Relaxed structures: Fd-3m Si(100) on Pnma BiCuS2(001)

5 cells of Si(100) on 3 of BiCuS2(001), with [011] along [010]; the film is strained by +1.3% and −3.5% in the plane and +0.9% along its normal. The learned potential PET-MAD placed the film on the substrate, for up to three pairs of terminations. DFT then relaxed up to 6 Å on each side of the interface, with the rest of the substrate held and the rest of the film rigid, and the same atoms of each slab alone.

The strained slab of Fd-3m Si(100) alone (H10Si85), relaxed in r2SCAN+rVV10:
95
Lattice="3.8918 0 0 0 18.536 0 0 0 38.4" pbc="T T F"
Si 0.667 1.388 7.671
Si 0.665 5.095 7.671
Si 0.663 8.801 7.673
Si 0.665 12.507 7.674
Si 0.669 16.216 7.671
Si 1.426 3.242 8.878
Si 1.427 6.947 8.877
Si 1.427 10.653 8.878
Si 1.427 14.362 8.879
Si 1.426 18.07 8.879
Si 3.345 3.241 10.251
Si 3.345 6.947 10.25
Si 3.346 10.653 10.251
Si 3.346 14.36 10.252
Si 3.345 18.069 10.252
Si 3.361 1.387 11.66
Si 3.361 5.094 11.66
Si 3.361 8.8 11.66
Si 3.361 12.506 11.66
Si 3.361 16.215 11.659
Si 1.414 1.386 13.001
Si 1.414 5.093 13.001
Si 1.414 8.8 13.001
Si 1.414 12.508 13.001
Si 1.414 16.215 13.001
Si 1.415 3.24 14.407
Si 1.415 6.947 14.407
Si 1.415 10.654 14.407
Si 1.415 14.361 14.407
Si 1.415 18.069 14.407
Si 3.36 3.24 15.742
Si 3.36 6.947 15.742
Si 3.36 10.654 15.742
Si 3.36 14.361 15.742
Si 3.36 18.068 15.742
Si 3.361 1.386 17.148
Si 3.361 5.093 17.148
Si 3.361 8.8 17.148
Si 3.361 12.508 17.148
Si 3.361 16.215 17.148
Si 1.414 1.386 18.483
Si 1.414 5.093 18.483
Si 1.414 8.8 18.483
Si 1.414 12.508 18.483
Si 1.414 16.215 18.483
Si 1.415 3.24 19.89
Si 1.415 6.947 19.89
Si 1.415 10.654 19.89
Si 1.415 14.361 19.89
Si 1.415 18.069 19.89
Si 3.36 3.24 21.225
Si 3.36 6.947 21.225
Si 3.36 10.654 21.225
Si 3.36 14.361 21.225
Si 3.36 18.068 21.225
Si 3.361 1.386 22.631
Si 3.361 5.093 22.631
Si 3.361 8.8 22.631
Si 3.361 12.508 22.631
Si 3.361 16.215 22.631
Si 1.414 1.386 23.966
Si 1.414 5.093 23.966
Si 1.414 8.8 23.966
Si 1.414 12.508 23.966
Si 1.414 16.215 23.966
Si 1.415 3.241 25.368
Si 1.415 6.948 25.368
Si 1.415 10.655 25.368
Si 1.415 14.362 25.368
Si 1.415 18.07 25.368
Si 3.361 3.217 26.7
Si 3.361 6.924 26.7
Si 3.361 10.632 26.7
Si 3.361 14.339 26.7
Si 3.361 18.046 26.7
Si 3.359 1.362 28.106
Si 3.359 5.069 28.106
Si 3.359 8.776 28.106
Si 3.359 12.484 28.106
Si 3.359 16.191 28.106
Si 1.413 1.687 29.374
Si 1.413 5.394 29.374
Si 1.413 9.101 29.374
Si 1.413 12.809 29.374
Si 1.413 16.516 29.374
H 1.409 3.168 29.532
H 1.409 6.875 29.532
H 1.409 10.582 29.532
H 1.409 14.29 29.532
H 1.409 17.997 29.532
H 1.419 1.215 30.78
H 1.419 4.922 30.78
H 1.419 8.629 30.78
H 1.419 12.336 30.78
H 1.419 16.044 30.78
